Relaxed structures: amorphous Sm0.7Zn0.3O1.35 on 4H-SiC

The learned potential PET-MAD made the insulator by melting and quenching. DFT then relaxed each cell, the stacks only partly.

A cell of the glass alone (O58Sm30Zn13), relaxed in r2SCAN:
101
Lattice="11.3405 0.2195 -0.038 0.2195 11.7669 -0.2736 -0.038 -0.2736 11.6715" pbc="T T T"
O 8.364 3.769 0.12
O 8.043 6.432 0.279
O 9.91 9.262 0.305
Zn 10.229 3.036 0.363
O 3.78 11.263 0.524
O 4.855 6.31 0.655
O 6.396 8.879 0.821
O 7.456 11.752 0.776
O 5.61 2.812 0.86
O 0.831 10.521 1.25
Sm 9.955 11.336 1.229
Zn 1.442 4.099 1.337
Sm 6.801 4.86 1.581
Sm 0.705 8.078 1.656
Sm 8.395 8.174 1.666
O 0.747 5.794 1.88
Zn 2.623 10.748 2.097
O 11.115 3.333 2.214
Sm 4.856 7.943 2.22
O 2.688 8.73 2.547
Zn 4.736 2.828 2.658
O 2.92 3.563 2.684
O 6.88 6.877 2.9
O 8.862 10.039 2.854
Zn 9.517 2.588 2.986
Sm 10.244 5.484 3.134
O 10.215 7.707 3.14
Sm 7.108 11.371 3.052
O 8.344 4.085 3.196
O 8.931 0.889 3.338
O 5.504 4.44 3.679
O 5.636 1.482 3.815
Zn 3.596 5.174 3.894
O 5.393 9.99 3.95
O 2.728 11.263 3.912
O 4.197 7.02 4.16
Sm 1.29 3.085 4.298
Sm 3.233 9.049 4.875
Sm 9.525 9.144 4.885
Sm 6.972 3.068 4.977
Zn 9.688 0.52 5.135
O 10.893 4.742 5.064
Sm 6.188 6.383 5.067
O 11.257 1.743 5.169
Sm 4.271 0.508 5.348
O 2.304 4.881 5.286
O 7.909 10.839 5.433
Zn 1.186 0.087 5.538
O 11.024 10.774 5.516
O 2.765 2.011 5.557
Zn 6.427 9.539 5.662
O 7.692 7.973 5.78
O 8.506 1.805 6.13
O 7.545 4.919 6.337
O 2.073 7.802 6.41
O 2.601 10.839 6.537
O 5.439 2.699 6.628
O 10.613 7.958 6.609
O 4.842 8.919 6.641
Sm 0.743 5.84 6.722
O 4.78 5.583 6.813
Sm 10.245 3.161 6.871
Sm 3.334 3.656 6.947
O 5.448 0.026 7.294
Sm 0.803 9.486 7.359
O 1.104 3.481 7.457
Sm 8.813 6.813 7.472
Sm 7.675 0.354 7.677
O 10.119 5.127 8.013
Sm 3.776 7.301 7.99
Sm 6.227 4.417 8.178
Sm 4.231 10.533 8.239
Zn 5.163 1.639 8.501
O 10.514 1.7 8.592
O 1.886 6.079 8.827
O 2.533 9.165 8.901
O 7.003 2.259 9.024
O 3.619 2.649 9.092
O 7.522 5.976 9.152
O 8.591 10.947 9.268
O 11.299 10.313 9.429
Sm 1.1 2.5 9.498
O 4.702 5.765 9.542
O 10.024 7.472 9.54
O 5.298 8.882 9.65
Zn 10.1 0.263 9.754
Zn 0.567 7.148 9.781
Zn 9.641 9.363 10.046
O 5.183 0.334 10.148
O 1.947 0.494 10.316
Sm 9.38 5.247 10.358
Sm 6.191 7.022 10.673
Sm 1.796 10.185 10.814
O 11.117 3.935 10.859
Sm 2.991 5.553 10.948
Sm 7.355 1.552 11.227
O 1.651 7.528 11.318
Sm 5.757 10.401 11.334
Sm 3.67 1.565 11.358
O 2.404 3.449 11.422
O 9.682 0.951 11.594

A cell of the glass alone (O58Sm30Zn13), relaxed in r2SCAN:
101
Lattice="11.4426 -0.2048 0.4636 -0.2048 11.4418 0.514 0.4636 0.514 11.6355" pbc="T T T"
Sm 8.445 1.655 0.733
Zn 2.082 3.099 0.655
Zn 1.773 10.006 0.747
Sm 2.962 7.112 0.786
Sm 7.619 7.737 0.888
Sm 11.143 5.284 1.049
Zn 11.368 -0.133 1.56
Sm 5.192 4.303 1.579
O 0.827 3.887 1.724
Sm 5.123 10.469 1.706
O 9.469 6.618 1.929
O 1.049 6.74 1.992
O 9.548 0.139 2.055
O 6.617 6.128 2.23
O 3.655 8.722 2.359
O 0.675 9.793 2.421
O 0.767 1.091 2.535
O 3.852 5.915 2.536
O 9.086 3.143 2.555
O 6.692 8.985 2.676
O 6.792 0.335 2.991
O 3.592 3.249 2.965
Zn 2.589 1.588 3.089
Zn 7.999 10.347 3.256
Sm 8.256 5.126 3.42
Sm 1.996 5.076 3.545
O 3.508 11.422 3.474
O 6.363 3.558 3.592
Sm 5.188 7.399 3.57
Sm 10.777 7.568 3.604
Sm 11.014 2.688 3.803
Sm 2.41 9.508 4.094
Sm 7.857 1.967 4.297
O 11.087 4.958 4.397
O 1.481 2.969 4.508
O 9.188 9.373 4.452
Zn 4.681 3.292 4.566
O 9.105 6.645 4.913
Sm 10.956 10.745 4.91
O 0.392 8.686 4.967
Sm 5.079 11.3 5.092
O 9.85 0.983 5.186
O 4.498 9.168 5.157
O 2.643 6.528 5.325
O 4.236 1.537 5.642
O 8.339 3.938 5.567
O 6.11 6.931 5.708
O 1.313 11.331 5.782
O 7.009 0.617 5.995
Sm 8.016 8.193 6.008
Sm 2.1 1.984 6.326
O 4.644 4.182 6.295
Zn 1.229 7.558 6.289
Sm 10.142 5.258 6.495
Zn 2.902 5.112 6.717
Sm 6.688 5.046 6.842
Sm 4.422 7.897 7.105
Zn 8.625 11.443 7.119
O 1.481 3.96 7.327
O 2.422 8.935 7.306
Sm 5.637 1.856 7.445
Zn 1.195 10.455 7.493
O 8.503 6.535 7.596
O 8.547 9.508 7.78
O 1.392 0.721 8.141
O 11.504 6.572 8.107
O 3.129 6.405 8.236
O 9.674 4.037 8.365
O 9.043 0.483 8.474
O 7.103 3.055 8.743
Zn 8.97 2.322 8.832
O 4.169 2.735 8.941
O 5.953 5.607 8.888
O 5.448 8.843 8.876
Sm 9.692 7.855 9.161
Sm 1.674 7.932 9.253
O 11.47 9.33 9.278
O 5.43 11.712 9.495
Sm 11.585 4.172 9.562
Sm 7.247 10.279 9.722
Sm 3.819 4.947 9.833
Sm 2.58 1.469 9.928
Sm 8.09 5.022 9.928
Zn 5.917 7.311 10.021
Sm 10.648 11.228 10.325
Zn 4.483 10.171 10.429
O 10.173 2.276 10.522
O 1.76 3.464 10.489
O 7.825 7.232 10.477
Sm 5.868 2.203 10.609
O 10.364 5.821 10.653
O 1.977 6.358 10.874
O 2.782 9.283 10.87
O 9.152 9.619 10.91
O 4.914 6.277 11.373
O 0.767 11.634 11.515
O 7.287 0.787 11.567
O 6.039 9.445 11.586
O 4.331 3.462 11.747
O 7.301 3.784 11.667
O 3.843 11.73 11.848

A cell of the glass alone (O58Sm30Zn13), relaxed in r2SCAN:
101
Lattice="12.1098 -0.1957 -0.3002 -0.1957 11.0647 0.1717 -0.3002 0.1717 11.5938" pbc="T T T"
O 8.664 0.753 -0.195
O 7.646 5.067 0.043
Sm 11.468 8.004 -0.048
Sm 1.212 0.514 0.201
O 3.934 8.437 0.342
O 5.98 10.677 0.438
O 7.302 8.435 0.833
Sm 3.079 6.402 0.871
O 11.578 1.734 0.983
Sm 0.586 4.001 0.977
O 2.221 2.384 1.121
O 0.798 6.54 1.118
O 4.932 2.357 1.208
Sm 4.453 0.178 1.367
Zn 5.469 8.269 1.469
O 10.492 9.434 1.478
Sm 8.116 10.393 1.625
Sm 5.973 4.311 1.671
Sm 8.317 6.572 1.657
O 1.662 10.41 2.252
O 3.611 4.786 2.396
O 5.901 6.586 2.516
O 10.402 6.413 2.657
O 8.118 4.537 2.835
Zn 11.867 1.701 2.885
Zn -0.16 10.342 2.874
O 2.78 7.315 3.048
O 5.075 9.503 3.024
Sm 3.215 2.697 3.162
Zn 10.31 8.274 3.207
O -0.087 4.292 3.31
Zn 10.064 4.561 3.35
Sm 0.6 6.692 3.396
O 8.492 8.592 3.488
O 7.72 0.153 3.571
O 10.97 0.119 3.655
O 4.018 0.713 3.857
O 5.668 3.291 3.9
Sm 2.967 9.427 3.924
O 0.025 8.767 4.188
Sm 6.46 8.285 4.34
Sm 3.97 5.839 4.423
O 1.251 1.957 4.481
Zn 9.025 10.422 4.558
Sm 6.064 1.184 4.679
Sm 7.422 4.274 4.935
O 9.798 3.943 5.157
O 1.596 6.052 5.325
O 6.31 6.144 5.324
O 3.071 3.702 5.502
Sm 0.7 3.974 5.494
O 4.108 7.842 5.627
O 2.091 10.066 5.89
Sm -0.212 10.415 5.97
O 9.696 9.828 6.235
Sm 2.817 1.157 6.299
O 6.992 8.955 6.439
O 7.383 2.398 6.466
O 4.977 0.839 6.644
Sm 2.146 7.867 6.885
Sm 9.709 3.29 7.301
Sm 5.864 7.201 7.336
O -0.065 8.52 7.306
Zn 3.369 4.303 7.396
O 0.705 0.704 7.456
Sm 9.931 7.732 7.515
O -0.039 3.732 7.616
Sm 8.016 10.663 7.696
Zn 5.915 1.996 7.793
O 10.174 5.464 7.861
O 5.027 5.098 7.99
O 2.392 5.952 8.242
O 9.846 1.137 8.319
O 2.892 2.665 8.362
Zn 1.013 2.355 8.501
Zn 11.485 0.167 8.653
O 7.585 6.55 8.75
O 2.415 8.917 8.888
O 9.003 9.142 8.929
Sm 0.354 5.38 9.228
Zn 0.558 8.908 9.206
O 8.515 3.556 9.329
O 6.37 10.406 9.304
O 5.072 7.773 9.437
Zn 3.906 6.174 9.48
O 11.42 7.168 9.481
O 5.646 2.345 9.637
Sm 6.424 4.497 9.704
Sm 9.339 5.605 10.013
O 0.087 1.969 10.127
Sm 4.063 9.812 10.08
Sm 7.275 8.395 10.187
Zn 6.673 0.877 10.463
Sm 9.943 2.132 10.506
O -0.222 10.135 10.493
O 10.984 4.249 10.619
Sm 3.338 3.001 10.816
O 1.781 4.826 10.949
O 3.051 0.569 10.971
O 4.511 5.066 11.063
O 9.158 7.382 11.365

A cell of the glass alone (O58Sm30Zn13), relaxed in r2SCAN:
101
Lattice="11.4304 -0.1538 0.0354 -0.1538 11.4754 0.03 0.0354 0.03 11.8422" pbc="T T T"
Zn 10.329 6.46 0.051
O 5.166 10.45 0.13
O 8.276 0.615 0.476
O 8.745 7.514 0.514
Sm 8.326 9.713 0.577
Sm 0.618 9.621 0.749
Zn 10.267 0.507 0.901
O 2.523 3.997 0.874
O 4.712 1.998 1.124
Sm 1.761 6.07 1.21
Sm 4.931 8.3 1.158
Sm 2.122 1.805 1.325
O 8.101 4.187 1.527
O 2.322 10.89 1.529
Sm 4.645 4.355 1.627
O 11.3 1.844 1.689
Sm 6.244 0.483 1.806
O 10.88 5.622 1.795
O 10.103 10.14 1.913
O 5.805 6.375 2.043
O 6.775 9.587 2.201
Sm 8.03 6.451 2.436
Sm 10.24 3.614 2.473
O 1.206 8.098 2.604
O 3.038 5.774 3.118
Zn 11.075 7.032 3.14
Zn 7.332 3.57 3.303
O 4.084 8.53 3.301
O 2.771 1.472 3.548
O 7.16 1.699 3.671
O 5.493 4.064 3.749
Sm 2.731 10.562 3.673
O 4.917 11.357 3.897
O 9.614 7.618 4.033
O 0.38 3.884 4.074
O 8.796 4.626 4.118
Zn 2.446 7.62 4.083
Sm 10.037 9.931 4.193
O 7.042 7.291 4.338
Sm 5.029 6.314 4.43
Sm 6.173 9.48 4.435
O 0.583 11.187 4.394
Zn 2.053 4.779 4.481
Sm 4.709 2.129 4.609
Sm 1.145 1.873 5.089
O 8.116 10.515 5.334
Zn 10.229 3.825 5.539
O 1.986 8.997 5.52
O 2.951 3.392 5.616
O 10.222 1.847 5.682
Sm 8.045 1.271 5.765
O 2.421 6.321 5.822
Sm 8.458 6.222 5.9
O 4.885 8.312 5.868
O 10.666 5.547 6.201
O 10.593 9.35 6.278
Zn 0.898 10.439 6.415
O 5.942 2.051 6.524
O 6.106 5.723 6.457
Sm 0.219 7.563 6.821
Zn 3.201 8.142 6.769
O 8.547 4.037 7.032
O 1.409 0.698 7.127
Zn 5.704 7.382 7.355
Sm 2.373 4.584 7.521
Zn 11.06 1.515 7.558
O 0.489 3.373 7.628
Sm 8.854 9.799 7.622
Sm 6.43 3.953 7.783
O 7.72 0.239 7.866
O 9.425 7.336 7.889
O 6.928 8.568 8.125
Zn 5.979 1.004 8.163
O 1.162 9.245 8.275
O 10.407 0.028 8.519
Sm 10.328 4.637 8.541
O 3.964 7.516 8.529
O 0.961 6.141 8.564
O 4.15 4.119 8.904
O 4.756 0.248 9.345
O 6.984 5.489 9.428
Sm 1.032 11.326 9.464
O 6.724 2.365 9.649
Sm 5.777 9.78 9.723
Sm 1.976 7.825 9.809
Sm 8.783 0.836 9.907
O 9.55 2.897 9.889
Sm 8.166 7.358 9.859
O 8.073 9.885 10.146
Sm 4.895 6.019 10.204
Sm 4.524 2.386 10.511
O 9.504 5.572 10.503
O 2.154 9.819 10.805
O 6.078 7.871 10.944
O 2.565 1.22 10.953
Sm 7.875 3.985 11.042
O 10.924 11.01 11.253
O 5.557 4.288 11.46
O 0.581 7.561 11.604
Zn 3.413 11.075 11.583
O 3.443 6.943 11.759

A cell of the glass alone (O58Sm30Zn13), relaxed in r2SCAN:
101
Lattice="11.9677 0.3304 -0.2282 0.3304 11.1484 0.022 -0.2282 0.022 11.8348" pbc="T T T"
O 11.531 2.614 -0.169
O 5.4 0.908 -0.057
O 5.099 4.779 0.017
O 10.623 10.911 -0.046
Zn 9.866 3.419 0.232
O 9.646 5.375 0.248
Sm 7.317 4.915 0.388
O 7.279 7.236 0.465
Sm 0.548 0.199 0.618
Sm 1.2 3.783 0.62
Sm 7.43 1.425 0.918
Zn 4.471 10.593 1.048
Sm 4.222 2.563 1.135
Zn 4.444 5.69 1.55
O 1.953 1.811 1.637
O 10.503 7.864 1.576
O 2.641 10.137 1.722
O 6.335 3.057 1.892
O 9.086 2.881 1.987
O 3.076 4.423 2.039
Sm 10.06 10.145 1.97
O 11.911 4.554 2.319
Zn 6.96 7.371 2.359
O 8.047 10.927 2.412
O 11.45 0.47 2.48
O 4.627 0.527 2.59
O 7.677 5.479 2.627
Sm 9.928 5.737 2.575
O 4.968 7.153 2.564
O 1.342 7.077 2.686
Sm 11.063 2.57 3.178
Zn 11.763 8.076 3.22
Sm 3.07 8.39 3.187
Sm 2.486 0.579 3.524
Sm 1.783 5.166 3.705
Sm 7.524 3.472 3.83
O 7.365 8.303 3.968
O 10.775 9.503 4.013
Sm 6.494 10.683 4.129
O 10.77 6.842 4.405
O 0.912 1.788 4.641
O 9.714 4.199 4.561
O 4.733 9.276 4.72
O 2.007 9.832 4.66
O 3.268 6.543 4.812
O 6.874 1.517 5.092
O 9.958 1.46 5.171
Sm 5.537 7.191 5.165
Sm 11.995 11.052 5.201
Sm 9.232 8.479 5.3
O 6.48 4.487 5.632
O 3.74 1.082 5.662
O 1.188 4.547 5.774
Zn 9.951 3.023 6.104
Sm 11.122 5.636 6.254
O 7.636 9.969 6.287
Sm 1.988 2.464 6.537
Sm 3.385 9.95 6.53
Sm 5.359 2.546 6.597
O 10.42 10.052 6.748
Sm 8.444 0.643 6.799
O 1.156 0.387 6.961
Sm 2.652 6.008 6.973
O 6.99 7.123 6.955
O 3.773 4.09 7.201
O 9.707 7.247 7.178
O 4.188 7.747 7.229
Sm 7.718 4.991 7.451
O 10.015 4.079 7.611
O 7.346 2.636 7.735
O 0.546 6.303 7.883
O 1.563 8.983 7.967
Sm 11.458 8.563 8.187
Sm 7.947 8.793 8.283
Zn 5.537 6.996 8.384
O 1.212 2.967 8.571
Zn 1.546 10.824 8.707
O 3.594 10.387 8.82
O 9.782 1.233 8.851
O 4.353 1.928 8.887
O 6.246 5.331 9.13
O 7.75 11.073 9.183
Zn 7.991 1.989 9.418
Sm 11.293 2.903 9.354
O 3.028 6.124 9.391
O 6.055 8.592 9.451
Zn 2.457 1.869 9.681
Sm 4.274 4.226 9.652
Zn 1.118 5.855 9.736
Sm 2.881 8.398 9.785
O 9.732 8.75 9.771
Sm 5.455 11.063 9.804
Zn 9.705 10.8 10.038
O 0.935 0.667 10.244
O 11.824 5.251 10.537
O 0.69 7.766 10.484
O 7.946 2.914 11.073
O 2.768 3.149 11.113
Sm 10.645 7.234 11.301
Zn 5.884 8.244 11.352
O 4.376 9.377 11.426

A cell of the glass alone (O58Sm30Zn13), relaxed in r2SCAN:
101
Lattice="11.6222 -0.146 0.3693 -0.146 11.5616 -0.1803 0.3693 -0.1803 11.5522" pbc="T T T"
Sm 2.46 0.129 0.18
Sm 2.724 6.287 0.181
O 0.852 4.8 0.321
O 6.609 5.096 0.302
O 6.91 8.037 0.494
Sm 4.969 3.411 0.673
O 9.33 11.08 0.728
O 9.396 5.369 0.837
Sm 5.019 9.364 0.79
O 0.207 1.548 0.864
O 0.826 7.661 1.028
O 3.449 1.844 1.255
Sm 11.016 9.292 1.264
Sm 7.332 0.655 1.539
O 3.416 4.676 1.731
O 3.897 7.571 1.725
Sm 1.527 3.141 1.914
Sm 7.858 6.369 2.132
O 2.528 10.778 2.104
O 5.545 10.914 2.315
Zn 10.415 0.63 2.397
O 9.591 7.915 2.395
O 5.936 2.275 2.571
Sm 11.306 6.027 2.899
Sm 2.357 8.695 3.068
O 8.875 1.472 3.223
O 10.966 10.627 3.192
Sm 4.106 1.016 3.322
Zn 1.043 11.425 3.545
O 11.596 3.889 3.568
Sm 3.919 5.771 3.622
O 9.167 5.368 3.686
O 1.78 6.548 3.676
O 6.203 5.486 3.78
O 1.874 1.623 3.877
Zn 5.914 3.496 4.08
Zn 5.659 10.052 4.105
O 4.312 8.679 4.322
Sm 9.661 3.311 4.428
O 3.941 3.473 4.408
Sm 9.659 9.086 4.408
O 7.569 10.152 4.549
O 1.378 9.909 4.734
O 11.082 7.266 4.887
O 5.419 0.301 5.203
Sm 7.68 0.87 5.267
Zn 9.603 6.276 5.439
O 7.129 3.107 5.543
O 8.134 7.555 5.52
Sm 2.306 2.921 5.808
Sm 1.079 6.514 5.935
Sm 6.888 5.746 6.015
O 3.37 6.106 6.067
Zn 4.058 7.964 6.059
O 10.007 1.823 6.156
O 0.605 4.383 6.244
Zn 1.947 10.378 6.436
O 9.057 4.841 6.498
O 9.767 9.591 6.6
O 2.894 0.702 6.775
Sm 7.335 9.335 6.811
Zn 4.857 0.406 7.063
O 5.622 7.619 7.158
O 8.07 0.079 7.275
O 2.833 8.852 7.481
Sm 10.336 0.047 7.589
Zn 6.894 3.124 7.581
Sm 10.348 3.504 7.758
O 2.926 3.625 7.936
O 6.045 4.8 7.863
Zn 9.884 8.109 7.866
O 5.671 10.603 8.004
O 0.596 10.734 7.96
O 11.517 7.3 8.074
Zn 1.794 0.862 8.339
O 5.579 1.79 8.308
Sm 4.083 5.593 8.325
O 8.217 8.393 8.716
O 8.377 2.77 8.836
O 11.719 1.78 8.922
Sm 4.631 8.944 8.877
Sm 1.071 8.776 9.068
Zn 4.126 2.594 9.167
Sm 7.284 0.591 9.413
O 9.318 11.266 9.499
O 1.921 6.293 9.629
Sm 1.482 3.66 9.715
O 10.806 4.256 9.881
O 2.543 1.529 9.99
O 4.799 7.004 10.184
O 3.983 4.109 10.428
Sm 8.629 9.259 10.718
Sm 11.289 0.346 10.831
O 10.714 8.193 10.793
O 3.856 9.799 10.775
O 0.877 10.384 10.768
Sm 8.67 3.766 10.892
Sm 11.379 6.036 11.086
Zn 6.339 6.474 11.055
O 6.832 10.639 11.076
O 7.41 1.988 11.445
